Relaxed structures from a DFT study of acetic acid adsorbed on hydroxylated monoclinic HfO2(-111), with 2.3 terminal OH, 2.3 bridging OH and 2.3 H2O per nm²

They can include metastable forms and reference structures, such as a clean host or a free molecule. Learned potentials proposed many of the starting structures, and made any amorphous part.

A slab (C2H28Hf36O86), relaxed in r2SCAN+rVV10 with the first 54 atoms held:
152
Lattice="11.8704 0 0 -4.9449 11.0328 0 0 0 32" pbc="T T F"
H 5.781 0.335 5.001
H 0.175 4.016 5.002
H 6.436 7.677 5
H 2.74 1.61 5.149
H 3.403 8.965 5.148
O 3.085 2.509 5.249
H 2.27 3.106 5.204
H 9.008 5.277 5.155
O -2.521 6.178 5.25
H 8.532 6.772 5.204
O 3.746 9.864 5.249
H 2.93 10.46 5.204
O 6.57 0.337 5.549
O 7.226 7.679 5.548
O 0.965 4.016 5.55
H 7.351 2.435 5.778
H 1.745 6.111 5.779
H -3.86 9.795 5.774
O 7.866 3.129 6.224
O 2.26 6.805 6.224
O -3.345 10.486 6.223
O 10.631 0.476 6.784
O 5.026 4.154 6.785
O -0.58 7.831 6.784
O 4.208 0.469 6.934
O -1.397 4.146 6.936
O 4.867 7.824 6.936
Hf 9.511 2.274 7.338
Hf 3.906 5.952 7.338
Hf -1.699 9.63 7.337
Hf 3.778 2.548 7.42
Hf -1.828 6.225 7.42
Hf 4.438 9.903 7.42
O 8.237 0.675 7.487
O 2.632 4.353 7.487
O -2.974 8.031 7.483
Hf 6.253 0.118 7.598
O 1.75 1.951 7.561
Hf 0.649 3.796 7.598
O 8.016 5.628 7.565
Hf 6.913 7.473 7.598
O 2.41 9.307 7.561
Hf 0.501 0.396 7.899
Hf 6.766 4.074 7.9
Hf 1.161 7.751 7.899
O 5.815 2.093 8.199
O 0.21 5.771 8.199
O 6.476 9.449 8.198
O -0.583 2.231 8.48
O 5.682 5.909 8.48
O 0.077 9.586 8.479
O 8.479 3.11 8.806
O 2.873 6.789 8.806
O -2.731 10.466 8.805
O 3.744 2.852 9.46
O -1.867 6.521 9.456
O 4.398 10.206 9.456
O 6.621 0.166 9.842
O 1.013 3.84 9.843
O 7.277 7.516 9.833
O 0.203 0.296 10.026
O 6.47 3.969 10.02
O 0.862 7.644 10.02
Hf 5.463 1.997 10.359
Hf -0.14 5.668 10.356
Hf 6.123 9.349 10.353
O 4.207 0.413 10.592
O -1.398 4.09 10.606
Hf 5.995 5.969 10.608
O 4.862 7.767 10.597
Hf 0.396 9.648 10.614
Hf -0.267 2.299 10.657
O 9.647 1.685 10.831
Hf 8.521 3.487 10.813
O 4.04 5.357 10.816
Hf 2.901 7.158 10.809
O -1.56 9.037 10.812
Hf -2.702 10.844 10.805
Hf 8.393 0.099 11.036
Hf 2.785 3.776 11.04
Hf -2.818 7.461 11.026
O 1.777 1.808 11.384
O 8.03 5.483 11.384
O 2.431 9.153 11.386
O 7.244 1.952 11.576
O 1.62 5.612 11.578
O -3.977 9.294 11.56
O 4.511 2.907 11.945
O -1.094 6.593 11.936
O 5.164 10.265 11.93
O 6.011 6.326 12.623
O 0.42 10.014 12.624
O -0.243 2.645 12.676
O 3.223 7.214 12.942
O -2.36 10.893 12.931
O 8.873 3.598 12.994
O 2.439 3.681 13.188
O -3.169 7.364 13.162
O 3.068 11.013 13.176
Hf 1.488 1.693 13.508
Hf 7.722 5.394 13.492
Hf 2.148 9.056 13.511
O 0.244 0.117 13.828
Hf 7.62 1.972 13.784
O 6.499 3.826 13.811
Hf 1.98 5.636 13.808
O 0.887 7.498 13.817
Hf -3.616 9.323 13.794
O 6.275 8.749 13.904
O 5.638 1.416 13.95
Hf 4.48 3.225 13.973
O -0.026 5.093 13.977
Hf -1.12 6.945 13.95
Hf 5.134 10.569 13.954
Hf 4.983 7.179 14.097
Hf -0.602 10.867 14.093
Hf -1.27 3.486 14.24
O 9.652 1.554 14.373
O 4.03 5.296 14.479
O -1.565 8.984 14.475
O 3.242 1.623 14.627
O 3.879 8.972 14.635
O 9.433 5.408 14.703
O 0.484 2.574 15.17
O 6.639 6.323 15.196
O 1.04 9.981 15.2
H 7.145 7.032 15.633
H 0.961 3.196 15.736
H 1.569 10.653 15.657
O 7.383 1.861 15.848
O -3.933 9.066 15.843
O 1.695 5.519 15.867
H 9.196 5.399 16.051
O -0.444 6.97 16.144
O 5.826 10.635 16.143
H 11.116 0.504 16.224
H 6.042 2.749 16.196
O 5.21 3.314 16.15
H 5.528 4.227 16.213
H 0.393 6.399 16.186
H -0.132 7.881 16.247
H 6.634 10.037 16.193
H 8.226 1.827 16.311
O 10.128 3.354 16.449
H 2.496 5.537 16.397
H -3.138 9.061 16.382
O 9.023 5.184 17.097
C 9.53 4.027 17.318
H 8.363 2.966 18.709
C 9.335 3.467 18.689
H 10.105 2.734 18.913
H 9.314 4.263 19.43

A slab (C2H28Hf36O86), relaxed in r2SCAN+rVV10 with the first 54 atoms held:
152
Lattice="11.8704 0 0 -4.9449 11.0328 0 0 0 32" pbc="T T F"
H 5.781 0.335 5.001
H 0.175 4.016 5.002
H 6.436 7.677 5
H 2.74 1.61 5.149
H 3.403 8.965 5.148
O 3.085 2.509 5.249
H 2.27 3.106 5.204
H 9.008 5.277 5.155
O -2.521 6.178 5.25
H 8.532 6.772 5.204
O 3.746 9.864 5.249
H 2.93 10.46 5.204
O 6.57 0.337 5.549
O 7.226 7.679 5.548
O 0.965 4.016 5.55
H 7.351 2.435 5.778
H 1.745 6.111 5.779
H -3.86 9.795 5.774
O 7.866 3.129 6.224
O 2.26 6.805 6.224
O -3.345 10.486 6.223
O 10.631 0.476 6.784
O 5.026 4.154 6.785
O -0.58 7.831 6.784
O 4.208 0.469 6.934
O -1.397 4.146 6.936
O 4.867 7.824 6.936
Hf 9.511 2.274 7.338
Hf 3.906 5.952 7.338
Hf -1.699 9.63 7.337
Hf 3.778 2.548 7.42
Hf -1.828 6.225 7.42
Hf 4.438 9.903 7.42
O 8.237 0.675 7.487
O 2.632 4.353 7.487
O -2.974 8.031 7.483
Hf 6.253 0.118 7.598
O 1.75 1.951 7.561
Hf 0.649 3.796 7.598
O 8.016 5.628 7.565
Hf 6.913 7.473 7.598
O 2.41 9.307 7.561
Hf 0.501 0.396 7.899
Hf 6.766 4.074 7.9
Hf 1.161 7.751 7.899
O 5.815 2.093 8.199
O 0.21 5.771 8.199
O 6.476 9.449 8.198
O -0.583 2.231 8.48
O 5.682 5.909 8.48
O 0.077 9.586 8.479
O 8.479 3.11 8.806
O 2.873 6.789 8.806
O -2.731 10.466 8.805
O 3.744 2.852 9.46
O -1.867 6.521 9.456
O 4.398 10.206 9.456
O 6.621 0.167 9.842
O 1.013 3.84 9.843
O 7.277 7.516 9.833
O 0.203 0.296 10.026
O 6.47 3.969 10.021
O 0.862 7.644 10.02
Hf 5.463 1.997 10.359
Hf -0.14 5.668 10.356
Hf 6.123 9.349 10.353
O 4.207 0.413 10.591
O -1.397 4.09 10.605
Hf 5.996 5.969 10.608
O 4.862 7.767 10.597
Hf 0.396 9.649 10.614
Hf -0.266 2.299 10.657
O 9.647 1.685 10.831
Hf 8.521 3.487 10.813
O 4.04 5.357 10.816
Hf 2.901 7.158 10.809
O -1.56 9.037 10.812
Hf -2.701 10.844 10.805
Hf 8.393 0.099 11.036
Hf 2.785 3.776 11.04
Hf -2.818 7.461 11.026
O 1.777 1.809 11.384
O 8.03 5.483 11.384
O 2.431 9.153 11.386
O 7.244 1.952 11.577
O 1.62 5.612 11.578
O -3.977 9.294 11.56
O 4.511 2.907 11.945
O -1.094 6.593 11.936
O 5.164 10.265 11.93
O 6.012 6.326 12.623
O 0.42 10.015 12.624
O -0.243 2.646 12.676
O 3.224 7.214 12.942
O -2.359 10.894 12.931
O 8.874 3.598 12.994
O 2.439 3.681 13.188
O -3.169 7.364 13.162
O 3.068 11.014 13.176
Hf 1.488 1.693 13.508
Hf 7.723 5.394 13.492
Hf 2.148 9.056 13.511
O 0.245 0.117 13.828
Hf 7.62 1.972 13.784
O 6.499 3.826 13.811
Hf 1.98 5.636 13.808
O 0.887 7.498 13.817
Hf -3.615 9.323 13.793
O 6.275 8.749 13.904
O 5.638 1.416 13.951
Hf 4.48 3.225 13.973
O -0.026 5.093 13.977
Hf -1.12 6.945 13.951
Hf 5.134 10.569 13.954
Hf 4.984 7.179 14.097
Hf -0.602 10.867 14.093
Hf -1.27 3.487 14.24
O 9.652 1.555 14.374
O 4.031 5.296 14.479
O -1.565 8.984 14.475
O 3.242 1.623 14.627
O 3.88 8.972 14.636
O 9.434 5.408 14.703
O 0.485 2.573 15.169
O 6.64 6.323 15.196
O 1.04 9.98 15.2
H 7.145 7.032 15.633
H 0.962 3.194 15.737
H 1.569 10.652 15.657
O 7.383 1.863 15.849
O -3.933 9.067 15.843
O 1.696 5.522 15.868
H 9.198 5.401 16.052
O -0.444 6.971 16.143
O 5.827 10.635 16.143
H 11.117 0.505 16.223
H 6.042 2.749 16.196
O 5.21 3.314 16.15
H 5.527 4.227 16.213
H 0.394 6.401 16.186
H -0.132 7.882 16.247
H 6.635 10.037 16.193
H 8.225 1.827 16.313
O 10.132 3.356 16.45
H 2.497 5.54 16.397
H -3.137 9.062 16.382
O 9.028 5.187 17.099
C 9.538 4.031 17.32
H 8.369 2.992 18.727
C 9.35 3.475 18.694
H 10.11 2.729 18.91
H 9.353 4.272 19.433

A slab (C2H28Hf36O86), relaxed in r2SCAN+rVV10 with the first 54 atoms held:
152
Lattice="11.8704 0 0 -4.9449 11.0328 0 0 0 32" pbc="T T F"
H 5.781 0.335 5.001
H 0.175 4.016 5.002
H 6.436 7.677 5
H 2.74 1.61 5.149
H 3.403 8.965 5.148
O 3.085 2.509 5.249
H 2.27 3.106 5.204
H 9.008 5.277 5.155
O -2.521 6.178 5.25
H 8.532 6.772 5.204
O 3.746 9.864 5.249
H 2.93 10.46 5.204
O 6.57 0.337 5.549
O 7.226 7.679 5.548
O 0.965 4.016 5.55
H 7.351 2.435 5.778
H 1.745 6.111 5.779
H -3.86 9.795 5.774
O 7.866 3.129 6.224
O 2.26 6.805 6.224
O -3.345 10.486 6.223
O 10.631 0.476 6.784
O 5.026 4.154 6.785
O -0.58 7.831 6.784
O 4.208 0.469 6.934
O -1.397 4.146 6.936
O 4.867 7.824 6.936
Hf 9.511 2.274 7.338
Hf 3.906 5.952 7.338
Hf -1.699 9.63 7.337
Hf 3.778 2.548 7.42
Hf -1.828 6.225 7.42
Hf 4.438 9.903 7.42
O 8.237 0.675 7.487
O 2.632 4.353 7.487
O -2.974 8.031 7.483
Hf 6.253 0.118 7.598
O 1.75 1.951 7.561
Hf 0.649 3.796 7.598
O 8.016 5.628 7.565
Hf 6.913 7.473 7.598
O 2.41 9.307 7.561
Hf 0.501 0.396 7.899
Hf 6.766 4.074 7.9
Hf 1.161 7.751 7.899
O 5.815 2.093 8.199
O 0.21 5.771 8.199
O 6.476 9.449 8.198
O -0.583 2.231 8.48
O 5.682 5.909 8.48
O 0.077 9.586 8.479
O 8.479 3.11 8.806
O 2.873 6.789 8.806
O -2.731 10.466 8.805
O 3.744 2.852 9.46
O -1.867 6.521 9.456
O 4.398 10.206 9.456
O 6.621 0.167 9.842
O 1.013 3.84 9.843
O 7.277 7.516 9.833
O 0.203 0.296 10.026
O 6.47 3.969 10.021
O 0.862 7.644 10.02
Hf 5.463 1.997 10.359
Hf -0.14 5.668 10.356
Hf 6.123 9.349 10.353
O 4.207 0.413 10.592
O -1.397 4.09 10.606
Hf 5.995 5.969 10.608
O 4.862 7.767 10.597
Hf 0.396 9.649 10.614
Hf -0.267 2.299 10.657
O 9.647 1.685 10.831
Hf 8.521 3.487 10.813
O 4.04 5.357 10.816
Hf 2.901 7.158 10.809
O -1.56 9.037 10.812
Hf -2.701 10.844 10.805
Hf 8.392 0.099 11.036
Hf 2.785 3.776 11.04
Hf -2.818 7.461 11.026
O 1.777 1.809 11.384
O 8.03 5.483 11.384
O 2.431 9.153 11.386
O 7.244 1.952 11.577
O 1.62 5.612 11.578
O -3.977 9.294 11.56
O 4.511 2.907 11.945
O -1.094 6.593 11.936
O 5.164 10.265 11.93
O 6.012 6.326 12.623
O 0.42 10.015 12.624
O -0.243 2.645 12.677
O 3.223 7.214 12.942
O -2.359 10.894 12.931
O 8.874 3.598 12.994
O 2.439 3.681 13.188
O -3.169 7.364 13.162
O 3.068 11.014 13.176
Hf 1.488 1.692 13.508
Hf 7.722 5.394 13.492
Hf 2.148 9.056 13.511
O 0.244 0.117 13.827
Hf 7.62 1.972 13.784
O 6.499 3.826 13.811
Hf 1.98 5.636 13.808
O 0.887 7.499 13.817
Hf -3.616 9.323 13.793
O 6.275 8.749 13.904
O 5.638 1.416 13.951
Hf 4.48 3.225 13.973
O -0.026 5.093 13.977
Hf -1.12 6.945 13.951
Hf 5.134 10.569 13.954
Hf 4.983 7.179 14.097
Hf -0.602 10.867 14.093
Hf -1.27 3.487 14.241
O 9.652 1.554 14.374
O 4.03 5.296 14.479
O -1.565 8.984 14.475
O 3.242 1.623 14.627
O 3.879 8.972 14.636
O 9.433 5.409 14.704
O 0.485 2.573 15.17
O 6.639 6.322 15.197
O 1.04 9.98 15.2
H 7.145 7.031 15.633
H 0.962 3.194 15.737
H 1.569 10.652 15.658
O 7.384 1.862 15.849
O -3.933 9.068 15.843
O 1.695 5.522 15.868
H 9.196 5.399 16.049
O -0.444 6.97 16.144
O 5.826 10.635 16.143
H 11.115 0.504 16.225
H 6.042 2.75 16.197
O 5.21 3.314 16.15
H 5.527 4.228 16.213
H 0.393 6.399 16.186
H -0.133 7.88 16.248
H 6.635 10.037 16.193
H 8.228 1.828 16.309
O 10.132 3.357 16.449
H 2.497 5.54 16.397
H -3.137 9.063 16.383
O 9.024 5.186 17.096
C 9.534 4.031 17.319
H 8.423 2.888 18.689
C 9.348 3.472 18.691
H 10.169 2.805 18.942
H 9.243 4.268 19.423

A slab (C2H28Hf36O86), relaxed in r2SCAN+rVV10 with the first 54 atoms held:
152
Lattice="11.8704 0 0 -4.9449 11.0328 0 0 0 32" pbc="T T F"
H 5.781 0.335 5.001
H 0.175 4.016 5.002
H 6.436 7.677 5
H 2.74 1.61 5.149
H 3.403 8.965 5.148
O 3.085 2.509 5.249
H 2.27 3.106 5.204
H 9.008 5.277 5.155
O -2.521 6.178 5.25
H 8.532 6.772 5.204
O 3.746 9.864 5.249
H 2.93 10.46 5.204
O 6.57 0.337 5.549
O 7.226 7.679 5.548
O 0.965 4.016 5.55
H 7.351 2.435 5.778
H 1.745 6.111 5.779
H -3.86 9.795 5.774
O 7.866 3.129 6.224
O 2.26 6.805 6.224
O -3.345 10.486 6.223
O 10.631 0.476 6.784
O 5.026 4.154 6.785
O -0.58 7.831 6.784
O 4.208 0.469 6.934
O -1.397 4.146 6.936
O 4.867 7.824 6.936
Hf 9.511 2.274 7.338
Hf 3.906 5.952 7.338
Hf -1.699 9.63 7.337
Hf 3.778 2.548 7.42
Hf -1.828 6.225 7.42
Hf 4.438 9.903 7.42
O 8.237 0.675 7.487
O 2.632 4.353 7.487
O -2.974 8.031 7.483
Hf 6.253 0.118 7.598
O 1.75 1.951 7.561
Hf 0.649 3.796 7.598
O 8.016 5.628 7.565
Hf 6.913 7.473 7.598
O 2.41 9.307 7.561
Hf 0.501 0.396 7.899
Hf 6.766 4.074 7.9
Hf 1.161 7.751 7.899
O 5.815 2.093 8.199
O 0.21 5.771 8.199
O 6.476 9.449 8.198
O -0.583 2.231 8.48
O 5.682 5.909 8.48
O 0.077 9.586 8.479
O 8.479 3.11 8.806
O 2.873 6.789 8.806
O -2.731 10.466 8.805
O 3.738 2.851 9.456
O -1.862 6.531 9.46
O 4.398 10.198 9.456
O 6.617 0.16 9.833
O 1.016 3.844 9.842
O 7.278 7.518 9.843
O 0.202 0.288 10.02
O 6.468 3.974 10.026
O 0.864 7.646 10.02
Hf 5.463 1.994 10.354
Hf -0.142 5.675 10.359
Hf 6.125 9.346 10.356
O 4.202 0.411 10.597
Hf -0.264 2.293 10.614
O -1.398 4.091 10.592
O 4.868 7.767 10.606
Hf 0.39 9.646 10.608
Hf 5.999 5.976 10.657
O 9.65 1.681 10.812
Hf 8.509 3.488 10.805
O 4.042 5.362 10.831
Hf 2.916 7.165 10.813
O -1.566 9.035 10.816
Hf -2.704 10.835 10.808
Hf 8.393 0.106 11.026
Hf 2.787 3.776 11.036
Hf -2.82 7.454 11.04
O 1.77 1.798 11.386
O 8.042 5.486 11.384
O 2.425 9.16 11.384
O 7.233 1.939 11.56
O 1.639 5.63 11.577
O -3.985 9.29 11.578
O 4.504 2.91 11.93
O -1.095 6.585 11.945
O 5.172 10.271 11.936
O -0.241 2.658 12.624
O 0.406 10.002 12.623
O 6.022 6.322 12.677
O 8.85 3.538 12.931
O -2.382 10.891 12.942
O 3.268 7.275 12.994
O 8.041 0.009 13.162
O 2.407 3.658 13.175
O -3.167 7.359 13.188
Hf 1.487 1.7 13.511
Hf 7.753 5.37 13.509
Hf 2.117 9.072 13.492
O 0.227 0.143 13.819
Hf 7.594 1.968 13.793
O 6.51 3.794 13.829
Hf 2.014 5.649 13.783
O 0.894 7.503 13.812
Hf -3.625 9.314 13.808
O 5.615 1.393 13.903
O 0.032 5.093 13.95
Hf 4.474 3.213 13.954
Hf -1.126 6.902 13.973
O 6.239 8.77 13.976
Hf 5.145 10.622 13.95
Hf -1.262 3.512 14.093
Hf -0.622 10.856 14.097
Hf 4.994 7.164 14.241
O 4.046 5.231 14.372
O 9.644 1.628 14.475
O -1.575 8.973 14.479
O 3.219 1.617 14.635
O -2.363 5.301 14.627
O 3.829 9.086 14.703
O 0.38 2.626 15.2
O 6.748 6.252 15.171
O 1.034 10.001 15.196
H 1.539 10.71 15.632
H 0.909 3.299 15.656
H 7.226 6.874 15.736
O 7.276 1.709 15.843
O 1.777 5.535 15.848
O -3.911 9.196 15.868
O 5.166 3.279 16.143
H 3.591 9.078 16.052
O 5.82 10.646 16.144
H 11.076 0.523 16.249
H 5.973 2.68 16.193
H 5.512 4.181 16.223
H 0.435 6.425 16.197
O -0.396 6.991 16.151
H -0.076 7.904 16.212
H 6.657 10.075 16.187
H 2.621 5.497 16.309
H 8.071 1.704 16.382
O 4.516 7.029 16.448
H -3.109 9.213 16.398
O 3.411 8.86 17.095
C 3.908 7.698 17.314
H 2.711 6.636 18.678
C 3.688 7.128 18.677
H 4.447 6.385 18.906
H 3.664 7.917 19.424

A slab (C2H28Hf36O86), relaxed in r2SCAN+rVV10 with the first 54 atoms held:
152
Lattice="11.8704 0 0 -4.9449 11.0328 0 0 0 32" pbc="T T F"
H 5.781 0.335 5.001
H 0.175 4.016 5.002
H 6.436 7.677 5
H 2.74 1.61 5.149
H 3.403 8.965 5.148
O 3.085 2.509 5.249
H 2.27 3.106 5.204
H 9.008 5.277 5.155
O -2.521 6.178 5.25
H 8.532 6.772 5.204
O 3.746 9.864 5.249
H 2.93 10.46 5.204
O 6.57 0.337 5.549
O 7.226 7.679 5.548
O 0.965 4.016 5.55
H 7.351 2.435 5.778
H 1.745 6.111 5.779
H -3.86 9.795 5.774
O 7.866 3.129 6.224
O 2.26 6.805 6.224
O -3.345 10.486 6.223
O 10.631 0.476 6.784
O 5.026 4.154 6.785
O -0.58 7.831 6.784
O 4.208 0.469 6.934
O -1.397 4.146 6.936
O 4.867 7.824 6.936
Hf 9.511 2.274 7.338
Hf 3.906 5.952 7.338
Hf -1.699 9.63 7.337
Hf 3.778 2.548 7.42
Hf -1.828 6.225 7.42
Hf 4.438 9.903 7.42
O 8.237 0.675 7.487
O 2.632 4.353 7.487
O -2.974 8.031 7.483
Hf 6.253 0.118 7.598
O 1.75 1.951 7.561
Hf 0.649 3.796 7.598
O 8.016 5.628 7.565
Hf 6.913 7.473 7.598
O 2.41 9.307 7.561
Hf 0.501 0.396 7.899
Hf 6.766 4.074 7.9
Hf 1.161 7.751 7.899
O 5.815 2.093 8.199
O 0.21 5.771 8.199
O 6.476 9.449 8.198
O -0.583 2.231 8.48
O 5.682 5.909 8.48
O 0.077 9.586 8.479
O 8.479 3.11 8.806
O 2.873 6.789 8.806
O -2.731 10.466 8.805
O 3.737 2.844 9.457
O -1.87 6.51 9.454
O 4.396 10.199 9.46
O 6.621 0.162 9.842
O 1.003 3.836 9.845
O 7.28 7.506 9.835
O 0.201 0.298 10.024
O 6.473 3.964 10.023
O 0.867 7.651 10.019
Hf 6.127 9.343 10.347
Hf 5.46 1.995 10.358
Hf -0.143 5.67 10.356
O 4.205 0.416 10.601
O -1.398 4.089 10.646
Hf 6.001 5.959 10.612
O 4.87 7.764 10.601
Hf 0.392 9.649 10.612
Hf -0.272 2.297 10.667
O 9.641 1.673 10.812
Hf 8.518 3.468 10.825
O 4.04 5.357 10.8
Hf 2.907 7.161 10.805
O -1.567 9.045 10.8
Hf -2.708 10.85 10.804
Hf 8.393 0.095 11.042
Hf 2.783 3.779 11.032
Hf -2.815 7.465 11.023
O 1.762 1.813 11.399
O 8.048 5.459 11.406
O 2.436 9.16 11.4
O 7.23 1.936 11.585
O 1.626 5.616 11.564
O -3.982 9.303 11.554
O 4.511 2.926 11.933
O -1.075 6.635 11.918
O 5.179 10.261 11.933
O 6.009 6.297 12.62
O 0.416 10.006 12.623
O -0.301 2.58 12.7
O 3.23 7.195 12.925
O -2.381 10.888 12.93
O 8.858 3.488 13.03
O -3.178 7.381 13.137
O 8.077 0.011 13.203
O 2.434 3.683 13.175
Hf 1.45 1.693 13.526
Hf 7.741 5.374 13.514
Hf 2.139 9.054 13.514
Hf 7.547 1.966 13.816
Hf 1.995 5.645 13.793
Hf -3.604 9.312 13.794
O 0.241 0.094 13.914
O 5.603 1.415 13.88
O 6.486 3.814 13.851
O 0.006 5.124 13.886
Hf -1.136 6.954 13.938
O 0.911 7.506 13.856
O 6.278 8.718 13.872
Hf 4.449 3.223 13.964
Hf 5.169 10.465 13.959
Hf 4.986 7.135 14.094
Hf -0.623 10.862 14.085
Hf -1.246 3.617 14.247
O 4.029 5.288 14.489
O -2.385 5.421 14.549
O -1.568 8.993 14.474
O 9.665 1.521 14.608
O 3.23 1.617 14.616
O 3.877 8.925 14.608
O 0.521 2.678 15.149
O 6.658 6.319 15.185
O 1.045 10.016 15.186
H 9.709 1.51 15.607
H 1.013 3.351 15.646
H 7.176 7.033 15.605
H 1.555 10.708 15.641
O 1.668 5.397 15.841
O -3.921 8.931 15.824
O 7.249 1.733 15.858
O 5.133 3.243 16.146
O -0.457 6.955 16.137
H 5.942 2.636 16.186
H 5.491 4.136 16.25
H 0.326 6.327 16.191
H -0.067 7.836 16.227
H 6.615 9.822 16.225
O 5.729 10.286 16.171
O -1.644 3.67 16.344
H 2.463 5.409 16.381
H -3.124 8.913 16.36
H 7.966 1.752 16.505
H 10.677 0.035 16.747
O 9.894 1.66 17.225
C 10.325 2.837 17.302
H 0.204 3.306 18.375
C -0.875 3.32 18.552
H -1.155 4.353 18.753
H -1.103 2.675 19.396

A slab (C2H28Hf36O86), relaxed in r2SCAN+rVV10 with the first 54 atoms held:
152
Lattice="11.8704 0 0 -4.9449 11.0328 0 0 0 32" pbc="T T F"
H 5.781 0.335 5.001
H 0.175 4.016 5.002
H 6.436 7.677 5
H 2.74 1.61 5.149
H 3.403 8.965 5.148
O 3.085 2.509 5.249
H 2.27 3.106 5.204
H 9.008 5.277 5.155
O -2.521 6.178 5.25
H 8.532 6.772 5.204
O 3.746 9.864 5.249
H 2.93 10.46 5.204
O 6.57 0.337 5.549
O 7.226 7.679 5.548
O 0.965 4.016 5.55
H 7.351 2.435 5.778
H 1.745 6.111 5.779
H -3.86 9.795 5.774
O 7.866 3.129 6.224
O 2.26 6.805 6.224
O -3.345 10.486 6.223
O 10.631 0.476 6.784
O 5.026 4.154 6.785
O -0.58 7.831 6.784
O 4.208 0.469 6.934
O -1.397 4.146 6.936
O 4.867 7.824 6.936
Hf 9.511 2.274 7.338
Hf 3.906 5.952 7.338
Hf -1.699 9.63 7.337
Hf 3.778 2.548 7.42
Hf -1.828 6.225 7.42
Hf 4.438 9.903 7.42
O 8.237 0.675 7.487
O 2.632 4.353 7.487
O -2.974 8.031 7.483
Hf 6.253 0.118 7.598
O 1.75 1.951 7.561
Hf 0.649 3.796 7.598
O 8.016 5.628 7.565
Hf 6.913 7.473 7.598
O 2.41 9.307 7.561
Hf 0.501 0.396 7.899
Hf 6.766 4.074 7.9
Hf 1.161 7.751 7.899
O 5.815 2.093 8.199
O 0.21 5.771 8.199
O 6.476 9.449 8.198
O -0.583 2.231 8.48
O 5.682 5.909 8.48
O 0.077 9.586 8.479
O 8.479 3.11 8.806
O 2.873 6.789 8.806
O -2.731 10.466 8.805
O 3.735 2.844 9.46
O -1.868 6.523 9.457
O 4.395 10.186 9.455
O 6.62 0.151 9.835
O 1.016 3.84 9.842
O 7.268 7.514 9.845
O 0.208 0.296 10.018
O 6.466 3.976 10.024
O 0.868 7.642 10.022
Hf 5.467 1.988 10.348
Hf -0.145 5.673 10.358
Hf 6.122 9.348 10.356
O 4.21 0.408 10.6
Hf -0.268 2.294 10.612
O -1.401 4.094 10.601
O 4.867 7.767 10.647
Hf 0.396 9.637 10.612
Hf 5.994 5.974 10.667
O 9.644 1.69 10.8
Hf 8.502 3.495 10.804
O 4.035 5.35 10.812
Hf 2.912 7.146 10.825
O -1.565 9.035 10.8
Hf -2.698 10.838 10.804
Hf 8.395 0.11 11.023
Hf 2.787 3.773 11.042
Hf -2.822 7.456 11.032
O 1.775 1.805 11.4
O 8.027 5.491 11.399
O 2.443 9.137 11.406
O 7.229 1.948 11.554
O 1.625 5.614 11.585
O -3.979 9.293 11.564
O 4.519 2.906 11.933
O -1.095 6.604 11.933
O 5.19 10.312 11.918
O -0.244 2.651 12.623
O 0.404 9.975 12.62
O 5.965 6.257 12.7
O 8.829 3.533 12.93
O -2.374 10.873 12.925
O 3.253 7.165 13.03
O 8.033 0.026 13.137
O 2.472 3.689 13.203
O -3.171 7.361 13.175
Hf 1.479 1.699 13.514
Hf 7.716 5.371 13.526
Hf 2.136 9.052 13.514
Hf 7.607 1.957 13.794
Hf 1.942 5.644 13.816
Hf -3.61 9.323 13.793
O 0.25 0.151 13.855
O 5.618 1.363 13.872
O 6.507 3.772 13.914
O -0.002 5.093 13.881
O 0.881 7.492 13.851
O 6.271 8.802 13.886
Hf 5.13 10.632 13.939
Hf 4.509 3.11 13.959
Hf -1.156 6.901 13.964
Hf -1.283 3.506 14.085
Hf -0.619 10.812 14.094
Hf 5.019 7.295 14.247
O 9.643 1.637 14.474
O -1.576 8.966 14.488
O 3.88 9.098 14.549
O 3.218 1.57 14.608
O 4.06 5.199 14.608
O 9.496 5.295 14.617
O 6.787 6.355 15.148
O 0.385 2.661 15.186
O 1.053 9.997 15.185
H 0.895 3.353 15.641
H 4.103 5.188 15.608
H 7.279 7.028 15.647
H 1.571 10.711 15.605
O 7.289 1.574 15.823
O -3.937 9.077 15.841
O 1.644 5.412 15.858
O -0.472 6.921 16.146
O 5.808 10.632 16.136
H 11.141 0.481 16.228
H 5.955 2.466 16.226
O 5.069 2.931 16.171
H 0.338 6.314 16.186
H 6.592 10.005 16.191
O 4.625 7.348 16.346
H -0.114 7.814 16.25
H 8.087 1.555 16.359
H -3.141 9.088 16.381
H 2.361 5.432 16.505
H 5.071 3.712 16.748
O 4.29 5.337 17.225
C 4.728 6.511 17.301
H 6.491 6.931 18.369
C 5.412 6.985 18.547
H 5.169 8.029 18.738
H 5.165 6.355 19.397
